Relaxed crystal structures

Ba15V32Sb2O83(SeO3)15 (Pm), relaxed in r2SCAN:
{"group": "Pm", "cell": {"a": 13.992, "b": 10.729, "c": 18.052, "beta": 90.33}, "sites": [["Sb", "1a", 0.0793, 0, 0.1407], ["Sb", "1b", 0.6071, 0.5, 0.877], ["Ba", "1b", 0.5764, 0.5, 0.6552], ["Ba", "1a", 0.0776, 0, 0.6041], ["Ba", "1b", 0.0787, 0.5, 0.0948], ["Ba", "1b", 0.0778, 0.5, 0.6012], ["Ba", "1a", 0.5899, 0, 0.1503], ["Ba", "1a", 0.576, 0, 0.6501], ["Ba", "1b", 0.5847, 0.5, 0.1513], ["Ba", "2c", 0.9219, 0.2504, 0.4089], ["Ba", "2c", 0.9213, 0.2477, 0.8952], ["Ba", "2c", 0.4175, 0.253, 0.3484], ["Ba", "2c", 0.425, 0.2562, 0.853], ["V", "1a", 0.2858, 0, 0.2158], ["V", "1a", 0.2907, 0, 0.7223], ["V", "1b", 0.2813, 0.5, 0.2164], ["V", "1b", 0.2876, 0.5, 0.7209], ["V", "1a", 0.7931, 0, 0.0266], ["V", "1a", 0.7845, 0, 0.533], ["V", "1b", 0.797, 0.5, 0.0369], ["V", "1b", 0.7836, 0.5, 0.5327], ["V", "2c", 0.7184, 0.2509, 0.2828], ["V", "2c", 0.7061, 0.2539, 0.7741], ["V", "2c", 0.2115, 0.2503, 0.4699], ["V", "2c", 0.211, 0.2496, 0.9721], ["V", "1a", 0.3328, 0, 0.0218], ["V", "1a", 0.3379, 0, 0.513], ["V", "1b", 0.3416, 0.5, 0.0152], ["V", "1b", 0.3385, 0.5, 0.5135], ["V", "1a", 0.8547, 0, 0.2417], ["V", "1a", 0.8345, 0, 0.7344], ["V", "1b", 0.8484, 0.5, 0.2396], ["V", "1b", 0.838, 0.5, 0.7332], ["V", "2c", 0.6588, 0.2498, 0.4833], ["V", "2c", 0.6667, 0.2507, 0.9892], ["V", "2c", 0.1512, 0.2511, 0.2629], ["V", "2c", 0.1637, 0.2498, 0.7654], ["Se", "1a", 0.1001, 0, 0.3908], ["Se", "1a", 0.1042, 0, 0.8909], ["Se", "1b", 0.0984, 0.5, 0.3892], ["Se", "1b", 0.1027, 0.5, 0.8881], ["Se", "1a", 0.6012, 0, 0.36], ["Se", "1a", 0.6071, 0, 0.8571], ["Se", "1b", 0.6041, 0.5, 0.3596], ["Se", "2c", 0.9019, 0.2432, 0.112], ["Se", "2c", 0.8982, 0.2502, 0.6136], ["Se", "2c", 0.3972, 0.2539, 0.1381], ["Se", "2c", 0.3958, 0.2505, 0.6405], ["O", "1a", 0.2637, 0, 0.0986], ["O", "1a", 0.277, 0, 0.5919], ["O", "1b", 0.2756, 0.5, 0.0929], ["O", "1b", 0.2761, 0.5, 0.5917], ["O", "1a", 0.7936, 0, 0.1638], ["O", "1a", 0.7715, 0, 0.6542], ["O", "1b", 0.7837, 0.5, 0.162], ["O", "1b", 0.7731, 0.5, 0.6544], ["O", "2c", 0.7255, 0.2496, 0.4061], ["O", "2c", 0.727, 0.2489, 0.9107], ["O", "2c", 0.2196, 0.2459, 0.3384], ["O", "2c", 0.2274, 0.2509, 0.8438], ["O", "1a", 0.2925, 0, 0.3034], ["O", "1a", 0.3074, 0, 0.809], ["O", "1b", 0.3017, 0.5, 0.3031], ["O", "1b", 0.3013, 0.5, 0.8077], ["O", "1a", 0.805, 0, 0.4463], ["O", "1a", 0.8038, 0, 0.9398], ["O", "1b", 0.8042, 0.5, 0.446], ["O", "1b", 0.8145, 0.5, 0.9502], ["O", "2c", 0.7021, 0.2478, 0.1957], ["O", "2c", 0.6942, 0.2511, 0.6866], ["O", "2c", 0.1946, 0.257, 0.0586], ["O", "2c", 0.1967, 0.2506, 0.5566], ["O", "1a", 0.4433, 0, 0.0517], ["O", "1a", 0.4512, 0, 0.534], ["O", "1b", 0.4532, 0.5, 0.0441], ["O", "1b", 0.4511, 0.5, 0.5364], ["O", "1a", 0.9754, 0, 0.2174], ["O", "1a", 0.9478, 0, 0.7114], ["O", "1b", 0.9598, 0.5, 0.2143], ["O", "1b", 0.9506, 0.5, 0.7091], ["O", "2c", 0.5472, 0.2491, 0.4561], ["O", "2c", 0.5531, 0.2597, 0.9681], ["O", "2c", 0.0419, 0.2638, 0.2913], ["O", "2c", 0.0512, 0.2493, 0.7881], ["O", "1a", 0.4829, 0, 0.3584], ["O", "1a", 0.4918, 0, 0.8758], ["O", "1b", 0.4863, 0.5, 0.3634], ["O", "1b", 0.4729, 0.5, 0.8727], ["O", "1a", 0.9827, 0, 0.3803], ["O", "1a", 0.9869, 0, 0.8812], ["O", "1b", 0.9807, 0.5, 0.3831], ["O", "1b", 0.9856, 0.5, 0.8783], ["O", "2c", 0.5143, 0.2404, 0.1408], ["O", "2c", 0.5121, 0.2508, 0.6272], ["O", "2c", 0.0187, 0.2278, 0.1264], ["O", "2c", 0.0162, 0.25, 0.6184], ["O", "2c", 0.1088, 0.1235, 0.4534], ["O", "2c", 0.1141, 0.1257, 0.9518], ["O", "2c", 0.1101, 0.3765, 0.4519], ["O", "2c", 0.112, 0.3777, 0.9518], ["O", "2c", 0.6195, 0.1213, 0.2972], ["O", "2c", 0.6089, 0.1224, 0.7935], ["O", "2c", 0.6174, 0.3777, 0.2961], ["O", "2c", 0.6155, 0.3683, 0.797], ["O", "2c", 0.8871, 0.1297, 0.0435], ["O", "2c", 0.8856, 0.1277, 0.5502], ["O", "2c", 0.9033, 0.3736, 0.055], ["O", "2c", 0.8854, 0.3721, 0.5499], ["O", "2c", 0.3687, 0.1341, 0.2042], ["O", "2c", 0.3904, 0.1266, 0.7035], ["O", "2c", 0.3868, 0.3748, 0.2003], ["O", "2c", 0.3895, 0.3736, 0.7038], ["O", "2c", 0.1698, 0.1112, 0.208], ["O", "2c", 0.1964, 0.1179, 0.7114], ["O", "2c", 0.1901, 0.3799, 0.2082], ["O", "2c", 0.1946, 0.381, 0.7099], ["O", "2c", 0.696, 0.1156, 0.0418], ["O", "2c", 0.6894, 0.1184, 0.5376], ["O", "2c", 0.7065, 0.3795, 0.0456], ["O", "2c", 0.689, 0.3816, 0.5376], ["O", "2c", 0.8166, 0.1296, 0.2912], ["O", "2c", 0.8028, 0.131, 0.7877], ["O", "2c", 0.8133, 0.366, 0.2921], ["O", "2c", 0.8074, 0.367, 0.7857], ["O", "2c", 0.3039, 0.1316, 0.4582], ["O", "2c", 0.3071, 0.1314, 0.9666], ["O", "2c", 0.3048, 0.3683, 0.4583], ["O", "2c", 0.3077, 0.3675, 0.9632]]}

Ba15V32Sb2O83(SeO3)15 (Pm), relaxed in r2SCAN:
{"group": "Pm", "cell": {"a": 27.993, "b": 10.733, "c": 9.015, "beta": 90.7}, "sites": [["Sb", "1a", 0.0388, 0, 0.2805], ["Sb", "1b", 0.5522, 0.5, 0.746], ["Ba", "1a", 0.5406, 0, 0.1982], ["Ba", "1b", 0.0382, 0.5, 0.1924], ["Ba", "1b", 0.5418, 0.5, 0.1887], ["Ba", "1a", 0.293, 0, 0.2969], ["Ba", "1a", 0.7887, 0, 0.3009], ["Ba", "1b", 0.2903, 0.5, 0.3016], ["Ba", "1b", 0.7886, 0.5, 0.3039], ["Ba", "2c", 0.4625, 0.2566, 0.8025], ["Ba", "2c", 0.9624, 0.2497, 0.8136], ["Ba", "2c", 0.2106, 0.2518, 0.7001], ["Ba", "2c", 0.7084, 0.2476, 0.7061], ["V", "1a", 0.1427, 0, 0.4312], ["V", "1a", 0.6439, 0, 0.4359], ["V", "1b", 0.1411, 0.5, 0.4338], ["V", "1b", 0.6459, 0.5, 0.4354], ["V", "1a", 0.395, 0, 0.057], ["V", "1a", 0.8948, 0, 0.0595], ["V", "1b", 0.3925, 0.5, 0.0606], ["V", "1b", 0.8957, 0.5, 0.0744], ["V", "2c", 0.3567, 0.2498, 0.5605], ["V", "2c", 0.859, 0.2518, 0.5631], ["V", "2c", 0.1048, 0.2494, 0.9402], ["V", "2c", 0.6045, 0.2542, 0.9502], ["V", "1a", 0.1657, 0, 0.0361], ["V", "1a", 0.6693, 0, 0.0314], ["V", "1b", 0.1684, 0.5, 0.0251], ["V", "1b", 0.6716, 0.5, 0.0318], ["V", "1a", 0.4205, 0, 0.4712], ["V", "1a", 0.9265, 0, 0.482], ["V", "1b", 0.4209, 0.5, 0.4712], ["V", "1b", 0.9235, 0.5, 0.4775], ["V", "2c", 0.3302, 0.2494, 0.9686], ["V", "2c", 0.8327, 0.2501, 0.9736], ["V", "2c", 0.0764, 0.251, 0.5234], ["V", "2c", 0.581, 0.2511, 0.5275], ["Se", "1a", 0.0506, 0, 0.7788], ["Se", "1a", 0.552, 0, 0.7863], ["Se", "1b", 0.0493, 0.5, 0.7734], ["Se", "1a", 0.2992, 0, 0.7175], ["Se", "1a", 0.8047, 0, 0.7233], ["Se", "1b", 0.3004, 0.5, 0.7181], ["Se", "1b", 0.8038, 0.5, 0.7223], ["Se", "2c", 0.4493, 0.2507, 0.2212], ["Se", "2c", 0.9511, 0.2449, 0.2296], ["Se", "2c", 0.1964, 0.2541, 0.2742], ["Se", "2c", 0.7012, 0.2496, 0.2797], ["O", "1a", 0.1331, 0, 0.1918], ["O", "1a", 0.6389, 0, 0.1921], ["O", "1b", 0.1363, 0.5, 0.1805], ["O", "1b", 0.6408, 0.5, 0.1904], ["O", "1a", 0.3888, 0, 0.3131], ["O", "1a", 0.8947, 0, 0.3277], ["O", "1b", 0.3876, 0.5, 0.3161], ["O", "1b", 0.8906, 0.5, 0.3217], ["O", "2c", 0.3611, 0.2511, 0.8112], ["O", "2c", 0.865, 0.25, 0.8187], ["O", "2c", 0.1111, 0.2457, 0.6736], ["O", "2c", 0.6129, 0.2482, 0.6838], ["O", "1a", 0.1464, 0, 0.6064], ["O", "1a", 0.6544, 0, 0.6098], ["O", "1b", 0.1503, 0.5, 0.6075], ["O", "1b", 0.6551, 0.5, 0.6101], ["O", "1a", 0.4021, 0, 0.8834], ["O", "1a", 0.9022, 0, 0.8859], ["O", "1b", 0.3988, 0.5, 0.887], ["O", "1b", 0.9062, 0.5, 0.9017], ["O", "2c", 0.3467, 0.2493, 0.3865], ["O", "2c", 0.8518, 0.2488, 0.3889], ["O", "2c", 0.0976, 0.2556, 0.1134], ["O", "2c", 0.5994, 0.251, 0.1254], ["O", "1a", 0.2215, 0, 0.0893], ["O", "1a", 0.7265, 0, 0.0759], ["O", "1b", 0.2244, 0.5, 0.0782], ["O", "1b", 0.7286, 0.5, 0.0765], ["O", "1a", 0.4765, 0, 0.4244], ["O", "1a", 0.987, 0, 0.4301], ["O", "1b", 0.4762, 0.5, 0.4175], ["O", "1b", 0.9791, 0.5, 0.4257], ["O", "2c", 0.2733, 0.2468, 0.9237], ["O", "2c", 0.777, 0.2556, 0.9216], ["O", "2c", 0.0219, 0.2642, 0.5807], ["O", "2c", 0.5248, 0.2558, 0.5756], ["O", "1a", 0.2401, 0, 0.7315], ["O", "1a", 0.7461, 0, 0.7308], ["O", "1b", 0.2416, 0.5, 0.7364], ["O", "1b", 0.7454, 0.5, 0.7319], ["O", "1a", 0.4934, 0, 0.7606], ["O", "1a", 0.9918, 0, 0.7579], ["O", "1b", 0.4851, 0.5, 0.7613], ["O", "1b", 0.9906, 0.5, 0.7603], ["O", "2c", 0.2547, 0.2405, 0.2711], ["O", "2c", 0.7602, 0.2484, 0.2637], ["O", "2c", 0.01, 0.2314, 0.251], ["O", "2c", 0.5079, 0.2516, 0.2364], ["O", "2c", 0.0552, 0.1263, 0.8996], ["O", "2c", 0.5555, 0.1221, 0.9135], ["O", "2c", 0.055, 0.3772, 0.9], ["O", "2c", 0.5586, 0.3688, 0.9068], ["O", "2c", 0.3043, 0.1229, 0.5923], ["O", "2c", 0.8118, 0.1217, 0.5961], ["O", "2c", 0.3046, 0.377, 0.5924], ["O", "2c", 0.8103, 0.3775, 0.5946], ["O", "2c", 0.444, 0.1273, 0.0943], ["O", "2c", 0.9427, 0.1291, 0.096], ["O", "2c", 0.4428, 0.373, 0.0944], ["O", "2c", 0.9497, 0.3728, 0.1113], ["O", "2c", 0.184, 0.1341, 0.4074], ["O", "2c", 0.6959, 0.1278, 0.4064], ["O", "2c", 0.1929, 0.3756, 0.3989], ["O", "2c", 0.6975, 0.3728, 0.4056], ["O", "2c", 0.0851, 0.1109, 0.4128], ["O", "2c", 0.5969, 0.1181, 0.4211], ["O", "2c", 0.0953, 0.38, 0.4138], ["O", "2c", 0.5991, 0.3813, 0.4188], ["O", "2c", 0.347, 0.118, 0.0763], ["O", "2c", 0.8469, 0.1162, 0.0811], ["O", "2c", 0.3451, 0.3811, 0.0795], ["O", "2c", 0.8508, 0.3798, 0.0867], ["O", "2c", 0.403, 0.1313, 0.5787], ["O", "2c", 0.909, 0.1299, 0.5816], ["O", "2c", 0.4029, 0.3678, 0.577], ["O", "2c", 0.9074, 0.366, 0.5834], ["O", "2c", 0.1518, 0.1313, 0.9242], ["O", "2c", 0.6528, 0.1308, 0.9245], ["O", "2c", 0.1522, 0.3678, 0.9166], ["O", "2c", 0.6552, 0.367, 0.9275]]}

Ba15V32O77(AsO3)2(SeO3)15 (Pm), relaxed in r2SCAN:
{"group": "Pm", "cell": {"a": 27.948, "b": 10.728, "c": 9.018, "beta": 90.73}, "sites": [["As", "1a", 0.0397, 0, 0.3121], ["As", "1b", 0.5518, 0.5, 0.7697], ["Ba", "1a", 0.5414, 0, 0.1999], ["Ba", "1b", 0.0371, 0.5, 0.1911], ["Ba", "1b", 0.5422, 0.5, 0.1931], ["Ba", "1a", 0.2936, 0, 0.2937], ["Ba", "1a", 0.7898, 0, 0.3029], ["Ba", "1b", 0.2903, 0.5, 0.2985], ["Ba", "1b", 0.7886, 0.5, 0.3057], ["Ba", "2c", 0.4638, 0.2574, 0.8008], ["Ba", "2c", 0.9624, 0.2501, 0.8182], ["Ba", "2c", 0.2101, 0.2524, 0.6982], ["Ba", "2c", 0.7083, 0.2477, 0.7088], ["V", "1a", 0.1426, 0, 0.4258], ["V", "1a", 0.6444, 0, 0.441], ["V", "1b", 0.1406, 0.5, 0.4308], ["V", "1b", 0.6454, 0.5, 0.4414], ["V", "1a", 0.3954, 0, 0.0538], ["V", "1a", 0.8972, 0, 0.0615], ["V", "1b", 0.393, 0.5, 0.0574], ["V", "1b", 0.8944, 0.5, 0.0718], ["V", "2c", 0.357, 0.2495, 0.5587], ["V", "2c", 0.8592, 0.2515, 0.5665], ["V", "2c", 0.1046, 0.2487, 0.9405], ["V", "2c", 0.6046, 0.255, 0.9496], ["V", "1a", 0.1664, 0, 0.034], ["V", "1a", 0.6695, 0, 0.0343], ["V", "1b", 0.168, 0.5, 0.0232], ["V", "1b", 0.6717, 0.5, 0.0346], ["V", "1a", 0.421, 0, 0.4696], ["V", "1a", 0.9301, 0, 0.4904], ["V", "1b", 0.4203, 0.5, 0.4672], ["V", "1b", 0.9232, 0.5, 0.4794], ["V", "2c", 0.3305, 0.2491, 0.9652], ["V", "2c", 0.8328, 0.2476, 0.9767], ["V", "2c", 0.075, 0.2521, 0.521], ["V", "2c", 0.5809, 0.251, 0.5316], ["Se", "1a", 0.0503, 0, 0.778], ["Se", "1a", 0.5518, 0, 0.787], ["Se", "1b", 0.0489, 0.5, 0.7739], ["Se", "1a", 0.2989, 0, 0.715], ["Se", "1a", 0.8049, 0, 0.728], ["Se", "1b", 0.3006, 0.5, 0.7156], ["Se", "1b", 0.8045, 0.5, 0.7241], ["Se", "2c", 0.4493, 0.2502, 0.2191], ["Se", "2c", 0.9509, 0.248, 0.2304], ["Se", "2c", 0.1962, 0.2547, 0.2712], ["Se", "2c", 0.7012, 0.2494, 0.2844], ["O", "1a", 0.1349, 0, 0.1915], ["O", "1a", 0.6392, 0, 0.1948], ["O", "1b", 0.1358, 0.5, 0.1786], ["O", "1b", 0.641, 0.5, 0.1934], ["O", "1a", 0.3893, 0, 0.3113], ["O", "1a", 0.8999, 0, 0.3342], ["O", "1b", 0.3873, 0.5, 0.3111], ["O", "1b", 0.8898, 0.5, 0.3247], ["O", "2c", 0.3615, 0.2509, 0.8081], ["O", "2c", 0.8651, 0.2492, 0.8213], ["O", "2c", 0.1105, 0.2451, 0.6688], ["O", "2c", 0.6122, 0.2481, 0.6896], ["O", "1a", 0.1455, 0, 0.6013], ["O", "1a", 0.6544, 0, 0.615], ["O", "1b", 0.1501, 0.5, 0.6045], ["O", "1b", 0.6551, 0.5, 0.6154], ["O", "1a", 0.4022, 0, 0.8803], ["O", "1a", 0.9032, 0, 0.8875], ["O", "1b", 0.4004, 0.5, 0.8838], ["O", "1b", 0.9038, 0.5, 0.8986], ["O", "2c", 0.3469, 0.2492, 0.3847], ["O", "2c", 0.8523, 0.2459, 0.3924], ["O", "2c", 0.0979, 0.2548, 0.1135], ["O", "2c", 0.599, 0.2514, 0.1246], ["O", "1a", 0.2226, 0, 0.0836], ["O", "1a", 0.7268, 0, 0.0788], ["O", "1b", 0.2241, 0.5, 0.0766], ["O", "1b", 0.7288, 0.5, 0.0783], ["O", "1a", 0.477, 0, 0.4234], ["O", "1a", 0.9933, 0, 0.4415], ["O", "1b", 0.4759, 0.5, 0.4172], ["O", "1b", 0.9786, 0.5, 0.4264], ["O", "2c", 0.2736, 0.2463, 0.9204], ["O", "2c", 0.7769, 0.2485, 0.9245], ["O", "2c", 0.0211, 0.2672, 0.582], ["O", "2c", 0.5243, 0.2509, 0.5741], ["O", "1a", 0.2397, 0, 0.7265], ["O", "1a", 0.7462, 0, 0.7317], ["O", "1b", 0.2416, 0.5, 0.7342], ["O", "1b", 0.7461, 0.5, 0.7353], ["O", "1a", 0.4932, 0, 0.7606], ["O", "1a", 0.9914, 0, 0.7582], ["O", "1b", 0.4911, 0.5, 0.7683], ["O", "1b", 0.99, 0.5, 0.763], ["O", "2c", 0.2545, 0.2394, 0.2702], ["O", "2c", 0.7602, 0.2488, 0.267], ["O", "2c", 0.0095, 0.2438, 0.2531], ["O", "2c", 0.5079, 0.2513, 0.2362], ["O", "2c", 0.0551, 0.1267, 0.8979], ["O", "2c", 0.5552, 0.123, 0.9137], ["O", "2c", 0.055, 0.377, 0.9], ["O", "2c", 0.5588, 0.374, 0.9086], ["O", "2c", 0.3046, 0.1229, 0.5899], ["O", "2c", 0.8129, 0.1207, 0.6002], ["O", "2c", 0.3047, 0.3771, 0.5899], ["O", "2c", 0.8106, 0.3772, 0.5961], ["O", "2c", 0.4444, 0.1271, 0.0916], ["O", "2c", 0.9441, 0.1297, 0.0979], ["O", "2c", 0.4431, 0.3729, 0.0926], ["O", "2c", 0.9475, 0.3741, 0.1081], ["O", "2c", 0.1826, 0.1359, 0.406], ["O", "2c", 0.6966, 0.1271, 0.4108], ["O", "2c", 0.1928, 0.3761, 0.3956], ["O", "2c", 0.6973, 0.3726, 0.4103], ["O", "2c", 0.0826, 0.109, 0.411], ["O", "2c", 0.5978, 0.1188, 0.4245], ["O", "2c", 0.0948, 0.3799, 0.4114], ["O", "2c", 0.5988, 0.3814, 0.4229], ["O", "2c", 0.3474, 0.1181, 0.0738], ["O", "2c", 0.8486, 0.1158, 0.0858], ["O", "2c", 0.3454, 0.3814, 0.075], ["O", "2c", 0.8491, 0.38, 0.0873], ["O", "2c", 0.4034, 0.1316, 0.5767], ["O", "2c", 0.9106, 0.1291, 0.5851], ["O", "2c", 0.4032, 0.3685, 0.5752], ["O", "2c", 0.9076, 0.3653, 0.586], ["O", "2c", 0.1518, 0.1314, 0.9224], ["O", "2c", 0.6528, 0.131, 0.9274], ["O", "2c", 0.152, 0.3677, 0.9148], ["O", "2c", 0.6554, 0.367, 0.9298]]}
